Relaxed structures: F-43m ZnS(110) on I41/a SrZnF4(001)

3 cells of ZnS(110) on 2 of SrZnF4(001), with [001] along [100]; the film is strained by +1.1% and −4.7% in the plane and +0.9% along its normal. The learned potential PET-MAD placed the film on the substrate, for up to three pairs of terminations. DFT then relaxed up to 6 Å on each side of the interface, with the rest of the substrate held and the rest of the film rigid, and the same atoms of each slab alone.

The interface (56 F, 30 S, 14 Sr and 44 Zn atoms), relaxed in r2SCAN+rVV10:
144
Lattice="5.4266 0 0 0 10.8533 0 0 0 51.84" pbc="T T F"
F 4.369 1.279 6.793
F 1.059 4.148 6.794
F 4.369 6.706 6.793
F 1.059 9.575 6.794
Zn 5.425 0 7.691
Sr 2.713 2.712 7.747
Zn 5.425 5.427 7.691
Sr 2.713 8.139 7.747
F 1.378 0.928 8.691
F 4.059 4.487 8.699
F 1.378 6.354 8.691
F 4.059 9.914 8.699
F 4.037 1.826 9.66
F 1.401 3.589 9.665
F 4.037 7.252 9.66
F 1.401 9.016 9.665
Zn 0 2.714 10.636
Sr 2.713 5.425 10.621
Zn 0 8.14 10.636
Sr 2.713 10.851 10.621
F 0.899 1.335 11.622
F 4.529 4.092 11.623
F 0.899 6.761 11.622
F 4.529 9.519 11.623
F 3.623 1.348 12.523
F 1.803 4.079 12.523
F 3.623 6.774 12.523
F 1.803 9.505 12.523
Sr 0 0 13.525
Zn 2.713 2.713 13.525
Sr 0 5.427 13.525
Zn 2.713 8.14 13.525
F 1.348 1.803 14.528
F 4.079 3.623 14.528
F 1.348 7.23 14.528
F 4.079 9.05 14.528
F 4.079 0.91 15.41
F 1.348 4.517 15.41
F 4.079 6.337 15.41
F 1.348 9.943 15.41
Zn 2.713 0 16.413
Sr 0 2.713 16.413
Zn 2.713 5.427 16.413
Sr 0 8.14 16.413
F 1.803 1.366 17.415
F 3.623 4.061 17.415
F 1.803 6.792 17.415
F 3.623 9.488 17.415
F 4.517 1.366 18.298
F 0.91 4.061 18.298
F 4.517 6.792 18.298
F 0.91 9.488 18.298
Zn 0 0 19.3
Sr 2.713 2.713 19.3
Zn 0 5.427 19.3
Sr 2.713 8.14 19.3
F 1.366 0.91 20.303
F 4.061 4.517 20.303
F 1.366 6.337 20.303
F 4.061 9.943 20.303
F 1.274 9.008 21.09
F 1.423 3.611 21.203
F 4.044 7.356 21.343
F 4.003 1.857 21.442
Sr 2.643 5.522 22.209
Sr 2.673 10.728 22.159
Zn 5.403 2.873 22.266
Zn 0.053 8.195 22.367
F 4.799 4.62 22.785
F 1.115 1.561 23.206
F 4.57 9.665 23.207
F 0.858 6.795 23.477
F 1.613 9.21 23.735
F 1.931 4.136 24.155
F 3.515 6.786 24.26
F 3.067 0.531 24.528
F 4.506 2.708 24.464
Zn 2.59 2.401 24.646
Sr 0.069 0.168 25.072
Sr 5.168 5.103 25.076
Zn 2.116 7.859 25.067
F 1.354 2.105 26.137
F 1.406 6.38 26.185
F 1.363 9.286 26.264
S 3.923 7.764 27.44
S 3.73 4.135 27.53
S 3.852 0.507 27.606
Zn 2.467 2.272 27.877
Zn 2.524 6.038 27.883
Zn 2.553 9.522 27.896
Zn 4.998 4.149 29.479
Zn 5.039 7.78 29.471
Zn 5.042 0.514 29.561
S 1.003 2.346 29.597
S 1.011 5.953 29.571
S 1.05 9.568 29.602
S 3.763 7.758 31.437
S 3.741 0.532 31.48
Zn 2.332 2.35 31.494
S 3.751 4.155 31.451
Zn 2.325 5.961 31.485
Zn 2.345 9.561 31.508
Zn 5.037 0.531 33.389
S 1.023 2.34 33.388
Zn 5.037 4.149 33.389
S 1.023 5.958 33.388
Zn 5.037 7.766 33.389
S 1.023 9.575 33.388
S 3.736 0.531 35.303
Zn 2.324 2.34 35.304
S 3.736 4.149 35.303
Zn 2.324 5.957 35.304
S 3.736 7.766 35.303
Zn 2.324 9.575 35.304
Zn 5.037 0.531 37.219
S 1.023 2.34 37.219
Zn 5.037 4.149 37.219
S 1.023 5.958 37.219
Zn 5.037 7.766 37.219
S 1.023 9.575 37.219
S 3.736 0.531 39.134
Zn 2.324 2.34 39.134
S 3.736 4.149 39.134
Zn 2.324 5.957 39.134
S 3.736 7.766 39.134
Zn 2.324 9.575 39.134
Zn 5.049 0.537 41.016
Zn 5.049 4.155 41.016
Zn 5.049 7.772 41.016
S 1.043 2.346 41.072
S 1.043 5.963 41.072
S 1.043 9.581 41.072
S 3.728 0.541 42.926
S 3.728 4.158 42.926
S 3.728 7.776 42.926
Zn 2.306 2.349 43.058
Zn 2.306 5.967 43.058
Zn 2.306 9.585 43.058
Zn 5.414 0.542 44.416
Zn 5.414 4.16 44.416
Zn 5.414 7.777 44.416
S 1.121 2.35 45.024
S 1.121 5.968 45.024
S 1.121 9.585 45.024

The strained slab of F-43m ZnS(110) alone (30 S and 30 Zn atoms), relaxed in r2SCAN+rVV10:
60
Lattice="5.4266 0 0 0 10.8533 0 0 0 30.72" pbc="T T F"
S 3.857 0.544 6.586
S 3.857 4.161 6.586
S 3.857 7.779 6.586
Zn 2.714 2.353 7.191
Zn 2.714 5.97 7.191
Zn 2.714 9.588 7.191
Zn 5.036 0.542 8.561
Zn 5.036 4.16 8.561
Zn 5.036 7.778 8.561
S 1.034 2.351 8.692
S 1.034 5.969 8.692
S 1.034 9.586 8.692
S 3.776 0.538 10.551
Zn 2.353 2.347 10.603
S 3.776 4.156 10.551
Zn 2.353 5.965 10.603
S 3.776 7.774 10.551
Zn 2.353 9.583 10.603
Zn 5.052 0.533 12.489
S 1.038 2.342 12.489
Zn 5.052 4.151 12.489
S 1.038 5.96 12.489
Zn 5.052 7.769 12.489
S 1.038 9.578 12.489
S 3.751 0.534 14.404
Zn 2.338 2.342 14.405
S 3.751 4.151 14.404
Zn 2.338 5.96 14.405
S 3.751 7.769 14.404
Zn 2.338 9.578 14.405
Zn 5.052 0.533 16.32
S 1.038 2.342 16.319
Zn 5.052 4.151 16.32
S 1.038 5.96 16.319
Zn 5.052 7.769 16.32
S 1.038 9.578 16.319
S 3.751 0.534 18.235
Zn 2.338 2.342 18.235
S 3.751 4.151 18.235
Zn 2.338 5.96 18.235
S 3.751 7.769 18.235
Zn 2.338 9.578 18.235
Zn 5.064 0.54 20.116
Zn 5.064 4.157 20.116
Zn 5.064 7.775 20.116
S 1.058 2.348 20.172
S 1.058 5.966 20.172
S 1.058 9.584 20.172
S 3.743 0.543 22.026
S 3.743 4.161 22.026
S 3.743 7.779 22.026
Zn 2.321 2.352 22.159
Zn 2.321 5.97 22.159
Zn 2.321 9.587 22.159
Zn 0.003 0.545 23.517
Zn 0.003 4.162 23.517
Zn 0.003 7.78 23.517
S 1.136 2.353 24.125
S 1.136 5.97 24.125
S 1.136 9.588 24.125
